Relaxed structures: Fm-3m MgO(100) on R-3m RbTbS2(0001)

10 cells of MgO(100) on 6 of RbTbS2(0001), with [001] along [1-210]; the film is strained by +0.9% and −2.9% in the plane and +0.9% along its normal. The learned potential PET-MAD placed the film on the substrate, for up to three pairs of terminations. DFT then relaxed up to 6 Å on each side of the interface, with the rest of the substrate held and the rest of the film rigid, and the same atoms of each slab alone.

The interface (90 Mg, 90 O, 18 Rb, 36 S and 18 Tb atoms), relaxed in r2SCAN+rVV10:
252
Lattice="-8.1239 0 0 -2.031 -10.5533 0 0 0 56" pbc="T T F"
Rb -8.151 -7.052 6.558
Rb -2.058 -3.534 6.558
Rb -4.089 -0.016 6.558
S -6.106 -8.214 8.602
S -2.027 -8.203 8.628
S -8.137 -4.696 8.602
S -4.058 -4.685 8.628
S -6.089 -1.168 8.628
S -2.044 -1.178 8.602
Tb -8.148 -9.392 10.098
Tb -4.05 -9.374 10.053
Tb -6.081 -5.857 10.053
Tb -2.055 -5.875 10.098
Tb -4.086 -2.357 10.098
Tb -8.112 -2.339 10.053
S -6.081 -10.543 11.554
S -8.112 -7.026 11.554
S -4.079 -7.043 11.553
S -6.11 -3.525 11.553
S -2.019 -3.508 11.554
S -0.018 -0.007 11.553
Rb -6.093 -8.208 13.86
Rb -2.031 -8.208 13.86
Rb -8.124 -4.69 13.86
Rb -4.062 -4.69 13.86
Rb -6.093 -1.173 13.86
Rb -2.031 -1.173 13.86
S -8.124 -9.381 16.187
S -4.062 -9.381 16.187
S -6.093 -5.863 16.187
S -2.031 -5.863 16.187
S -8.124 -2.345 16.187
S -4.062 -2.345 16.187
Tb -8.124 -7.035 17.665
Tb -4.062 -7.035 17.665
Tb -6.093 -3.518 17.665
Tb -2.031 -3.518 17.665
Tb -4.062 0 17.665
Tb 0 0 17.665
S -6.093 -8.208 19.143
S -2.031 -8.208 19.143
S -8.124 -4.69 19.143
S -4.062 -4.69 19.143
S -6.093 -1.173 19.143
S -2.031 -1.173 19.143
Rb -8.124 -9.381 21.47
Rb -4.062 -9.381 21.47
Rb -6.093 -5.863 21.47
Rb -2.031 -5.863 21.47
Rb -8.124 -2.345 21.47
Rb -4.062 -2.345 21.47
S -10.143 -10.544 23.812
S -8.14 -7.042 23.809
S -4.051 -7.026 23.813
S -6.082 -3.509 23.814
S -2.05 -3.526 23.811
S -4.08 -0.007 23.809
Tb -6.079 -8.196 25.276
Tb -2.053 -8.218 25.314
Tb -8.11 -4.678 25.278
Tb -4.088 -4.701 25.318
Tb -6.117 -1.182 25.317
Tb -2.017 -1.161 25.274
S -8.119 -9.374 26.791
S -4.069 -9.382 26.765
S -6.105 -5.865 26.77
S -2.029 -5.858 26.791
S -8.134 -2.346 26.766
S -4.06 -2.336 26.791
Rb -6.066 -10.531 28.802
Rb -8.121 -7.028 28.803
Rb -2.025 -3.504 28.791
Mg -9.187 -8.704 32.532
O -7.152 -8.696 32.476
Mg -5.117 -8.689 32.531
O -3.09 -8.697 32.509
O -9.178 -6.588 32.476
O -5.122 -6.586 32.511
Mg -3.093 -6.59 32.517
O -7.154 -4.478 32.504
Mg -5.124 -4.477 32.515
O -3.086 -4.473 32.484
Mg -7.149 -2.363 32.517
O -5.119 -2.363 32.503
Mg -3.094 -2.365 32.548
O -1.063 -2.368 32.485
O -7.151 -0.254 32.512
Mg -5.128 -0.258 32.549
O -3.095 -0.254 32.472
Mg -1.056 -0.251 32.516
Mg -7.146 -6.581 32.551
Mg -1.056 -4.476 32.55
O -9.18 -8.695 34.638
Mg -7.152 -8.697 34.635
O -5.124 -8.699 34.637
Mg -3.09 -8.697 34.629
Mg -9.185 -6.588 34.633
O -7.154 -6.588 34.641
Mg -5.118 -6.584 34.632
O -3.087 -6.585 34.635
Mg -7.149 -4.472 34.633
O -5.119 -4.475 34.637
Mg -3.092 -4.478 34.631
O -1.06 -4.476 34.639
O -7.154 -2.365 34.637
Mg -5.123 -2.368 34.632
O -3.089 -2.364 34.638
Mg -1.057 -2.362 34.631
Mg -7.155 -0.256 34.632
O -5.119 -0.252 34.639
Mg -3.088 -0.252 34.633
O -1.062 -0.256 34.635
Mg -9.183 -8.697 36.753
O -7.152 -8.697 36.753
Mg -5.121 -8.697 36.753
O -3.09 -8.697 36.751
O -9.183 -6.586 36.753
Mg -7.152 -6.586 36.754
O -5.12 -6.586 36.751
Mg -3.09 -6.586 36.753
O -7.152 -4.475 36.752
Mg -5.12 -4.475 36.753
O -3.09 -4.475 36.752
Mg -1.059 -4.475 36.753
Mg -7.152 -2.365 36.753
O -5.121 -2.364 36.752
Mg -3.09 -2.365 36.753
O -1.059 -2.365 36.752
O -7.152 -0.254 36.751
Mg -5.121 -0.254 36.754
O -3.09 -0.254 36.752
Mg -1.059 -0.254 36.753
O -9.183 -8.697 38.868
Mg -7.152 -8.697 38.868
O -5.121 -8.697 38.868
Mg -3.09 -8.697 38.868
Mg -9.183 -6.586 38.868
O -7.152 -6.586 38.868
Mg -5.121 -6.586 38.868
O -3.09 -6.586 38.868
Mg -7.152 -4.475 38.868
O -5.121 -4.475 38.868
Mg -3.09 -4.475 38.868
O -1.059 -4.475 38.868
O -7.152 -2.365 38.868
Mg -5.121 -2.365 38.868
O -3.09 -2.365 38.868
Mg -1.059 -2.365 38.868
Mg -7.152 -0.254 38.868
O -5.121 -0.254 38.868
Mg -3.09 -0.254 38.868
O -1.059 -0.254 38.868
Mg -9.183 -8.697 40.978
O -7.152 -8.697 40.978
Mg -5.121 -8.697 40.978
O -3.09 -8.697 40.978
O -9.183 -6.586 40.978
Mg -7.152 -6.586 40.978
O -5.121 -6.586 40.978
Mg -3.09 -6.586 40.978
O -7.152 -4.475 40.978
Mg -5.121 -4.475 40.978
O -3.09 -4.475 40.978
Mg -1.059 -4.475 40.978
Mg -7.152 -2.365 40.978
O -5.121 -2.365 40.978
Mg -3.09 -2.365 40.978
O -1.059 -2.365 40.978
O -7.152 -0.254 40.978
Mg -5.121 -0.254 40.978
O -3.09 -0.254 40.978
Mg -1.059 -0.254 40.978
O -9.183 -8.697 43.089
Mg -7.152 -8.697 43.089
O -5.121 -8.697 43.089
Mg -3.09 -8.697 43.089
Mg -9.183 -6.586 43.089
O -7.152 -6.586 43.089
Mg -5.121 -6.586 43.089
O -3.09 -6.586 43.089
Mg -7.152 -4.475 43.089
O -5.121 -4.475 43.089
Mg -3.09 -4.475 43.089
O -1.059 -4.475 43.089
O -7.152 -2.365 43.089
Mg -5.121 -2.365 43.089
O -3.09 -2.365 43.089
Mg -1.059 -2.365 43.089
Mg -7.152 -0.254 43.089
O -5.121 -0.254 43.089
Mg -3.09 -0.254 43.089
O -1.059 -0.254 43.089
Mg -9.183 -8.698 45.202
O -7.153 -8.698 45.184
Mg -5.121 -8.698 45.202
O -3.091 -8.698 45.184
O -9.184 -6.587 45.184
Mg -7.152 -6.587 45.202
O -5.122 -6.587 45.184
Mg -3.09 -6.587 45.202
O -7.153 -4.476 45.184
Mg -5.121 -4.476 45.202
O -3.091 -4.476 45.184
Mg -1.059 -4.476 45.202
Mg -7.152 -2.366 45.202
O -5.122 -2.366 45.184
Mg -3.09 -2.366 45.202
O -1.06 -2.366 45.184
O -7.153 -0.255 45.184
Mg -5.121 -0.255 45.202
O -3.091 -0.255 45.184
Mg -1.059 -0.255 45.202
O -9.185 -8.699 47.289
Mg -7.153 -8.698 47.308
O -5.123 -8.699 47.289
Mg -3.091 -8.698 47.308
Mg -9.184 -6.587 47.308
O -7.154 -6.588 47.289
Mg -5.122 -6.587 47.308
O -3.092 -6.588 47.289
Mg -7.153 -4.476 47.308
O -5.123 -4.478 47.289
Mg -3.091 -4.476 47.308
O -1.061 -4.478 47.289
O -7.154 -2.367 47.289
Mg -5.122 -2.366 47.308
O -3.092 -2.367 47.289
Mg -1.06 -2.366 47.308
Mg -7.153 -0.255 47.308
O -5.123 -0.256 47.289
Mg -3.091 -0.255 47.308
O -1.061 -0.256 47.289
Mg -9.184 -8.7 49.409
O -7.153 -8.7 49.423
Mg -5.122 -8.7 49.409
O -3.091 -8.7 49.423
O -9.184 -6.589 49.423
Mg -7.153 -6.589 49.409
O -5.122 -6.589 49.423
Mg -3.091 -6.589 49.409
O -7.153 -4.478 49.423
Mg -5.122 -4.478 49.409
O -3.091 -4.478 49.423
Mg -1.06 -4.478 49.409
Mg -7.153 -2.368 49.409
O -5.122 -2.368 49.423
Mg -3.091 -2.368 49.409
O -1.06 -2.368 49.423
O -7.153 -0.257 49.423
Mg -5.122 -0.257 49.409
O -3.091 -0.257 49.423
Mg -1.06 -0.257 49.409

The strained slab of Fm-3m MgO(100) alone (90 Mg and 90 O atoms), relaxed in r2SCAN+rVV10:
180
Lattice="-8.1239 0 0 -2.031 -10.5533 0 0 0 30.24" pbc="T T F"
O -7.153 -8.694 6.642
O -3.091 -8.694 6.642
O -9.184 -6.583 6.642
O -5.122 -6.583 6.642
O -7.153 -4.473 6.642
O -3.091 -4.473 6.642
O -5.122 -2.362 6.642
O -1.06 -2.362 6.642
O -7.153 -0.252 6.642
O -3.091 -0.252 6.642
Mg -9.184 -8.694 6.681
Mg -5.122 -8.694 6.681
Mg -7.153 -6.584 6.681
Mg -3.091 -6.584 6.681
Mg -5.122 -4.473 6.681
Mg -1.06 -4.473 6.681
Mg -7.153 -2.362 6.681
Mg -3.091 -2.362 6.681
Mg -5.122 -0.252 6.681
Mg -1.06 -0.252 6.681
O -9.184 -8.694 8.783
Mg -7.153 -8.694 8.776
O -5.122 -8.694 8.783
Mg -3.091 -8.694 8.776
Mg -9.184 -6.583 8.776
O -7.153 -6.583 8.783
Mg -5.122 -6.583 8.776
O -3.091 -6.583 8.783
Mg -7.153 -4.473 8.776
O -5.122 -4.473 8.783
Mg -3.091 -4.473 8.776
O -1.06 -4.473 8.783
O -7.153 -2.362 8.783
Mg -5.122 -2.362 8.776
O -3.091 -2.362 8.783
Mg -1.06 -2.362 8.776
Mg -7.153 -0.252 8.776
O -5.122 -0.252 8.783
Mg -3.091 -0.252 8.776
O -1.06 -0.252 8.783
Mg -9.184 -8.694 10.895
O -7.153 -8.694 10.895
Mg -5.122 -8.694 10.895
O -3.091 -8.694 10.895
O -9.184 -6.583 10.895
Mg -7.153 -6.583 10.895
O -5.122 -6.583 10.895
Mg -3.091 -6.583 10.895
O -7.153 -4.473 10.895
Mg -5.122 -4.473 10.895
O -3.091 -4.473 10.895
Mg -1.06 -4.473 10.895
Mg -7.153 -2.362 10.895
O -5.122 -2.362 10.895
Mg -3.091 -2.362 10.895
O -1.06 -2.362 10.895
O -7.153 -0.251 10.895
Mg -5.122 -0.251 10.895
O -3.091 -0.251 10.895
Mg -1.06 -0.251 10.895
O -9.184 -8.694 13.01
Mg -7.153 -8.694 13.01
O -5.122 -8.694 13.01
Mg -3.091 -8.694 13.01
Mg -9.184 -6.583 13.01
O -7.153 -6.583 13.01
Mg -5.122 -6.583 13.01
O -3.091 -6.583 13.01
Mg -7.153 -4.472 13.01
O -5.122 -4.472 13.01
Mg -3.091 -4.472 13.01
O -1.06 -4.472 13.01
O -7.153 -2.362 13.01
Mg -5.122 -2.362 13.01
O -3.091 -2.362 13.01
Mg -1.06 -2.362 13.01
Mg -7.153 -0.251 13.01
O -5.122 -0.251 13.01
Mg -3.091 -0.251 13.01
O -1.06 -0.251 13.01
Mg -9.184 -8.694 15.12
O -7.153 -8.694 15.12
Mg -5.122 -8.694 15.12
O -3.091 -8.694 15.12
O -9.184 -6.583 15.12
Mg -7.153 -6.583 15.12
O -5.122 -6.583 15.12
Mg -3.091 -6.583 15.12
O -7.153 -4.472 15.12
Mg -5.122 -4.472 15.12
O -3.091 -4.472 15.12
Mg -1.06 -4.472 15.12
Mg -7.153 -2.362 15.12
O -5.122 -2.362 15.12
Mg -3.091 -2.362 15.12
O -1.06 -2.362 15.12
O -7.153 -0.251 15.12
Mg -5.122 -0.251 15.12
O -3.091 -0.251 15.12
Mg -1.06 -0.251 15.12
O -9.184 -8.694 17.23
Mg -7.153 -8.694 17.23
O -5.122 -8.694 17.23
Mg -3.091 -8.694 17.23
Mg -9.184 -6.583 17.23
O -7.153 -6.583 17.23
Mg -5.122 -6.583 17.23
O -3.091 -6.583 17.23
Mg -7.153 -4.472 17.23
O -5.122 -4.472 17.23
Mg -3.091 -4.472 17.23
O -1.06 -4.472 17.23
O -7.153 -2.362 17.23
Mg -5.122 -2.362 17.23
O -3.091 -2.362 17.23
Mg -1.06 -2.362 17.23
Mg -7.153 -0.251 17.23
O -5.122 -0.251 17.23
Mg -3.091 -0.251 17.23
O -1.06 -0.251 17.23
Mg -9.184 -8.695 19.344
O -7.154 -8.695 19.325
Mg -5.122 -8.695 19.344
O -3.092 -8.695 19.325
O -9.185 -6.584 19.325
Mg -7.153 -6.584 19.344
O -5.123 -6.584 19.325
Mg -3.091 -6.584 19.344
O -7.154 -4.474 19.325
Mg -5.122 -4.474 19.344
O -3.092 -4.474 19.325
Mg -1.06 -4.474 19.344
Mg -7.153 -2.363 19.344
O -5.123 -2.363 19.325
Mg -3.091 -2.363 19.344
O -1.061 -2.363 19.325
O -7.154 -0.252 19.325
Mg -5.122 -0.252 19.344
O -3.092 -0.252 19.325
Mg -1.06 -0.252 19.344
O -9.186 -8.696 21.431
Mg -7.154 -8.695 21.45
O -5.124 -8.696 21.431
Mg -3.092 -8.695 21.45
Mg -9.185 -6.584 21.45
O -7.155 -6.585 21.431
Mg -5.123 -6.584 21.45
O -3.093 -6.585 21.431
Mg -7.154 -4.474 21.45
O -5.124 -4.475 21.431
Mg -3.092 -4.474 21.45
O -1.062 -4.475 21.431
O -7.155 -2.364 21.431
Mg -5.123 -2.363 21.45
O -3.093 -2.364 21.431
Mg -1.061 -2.363 21.45
Mg -7.154 -0.252 21.45
O -5.124 -0.254 21.431
Mg -3.092 -0.252 21.45
O -1.062 -0.254 21.431
Mg -9.185 -8.697 23.551
O -7.154 -8.697 23.565
Mg -5.123 -8.697 23.551
O -3.092 -8.697 23.565
O -9.185 -6.586 23.565
Mg -7.154 -6.586 23.551
O -5.123 -6.586 23.565
Mg -3.092 -6.586 23.551
O -7.154 -4.476 23.565
Mg -5.123 -4.476 23.551
O -3.092 -4.476 23.565
Mg -1.061 -4.476 23.551
Mg -7.154 -2.365 23.551
O -5.123 -2.365 23.565
Mg -3.092 -2.365 23.551
O -1.061 -2.365 23.565
O -7.154 -0.254 23.565
Mg -5.123 -0.254 23.551
O -3.092 -0.254 23.565
Mg -1.061 -0.254 23.551
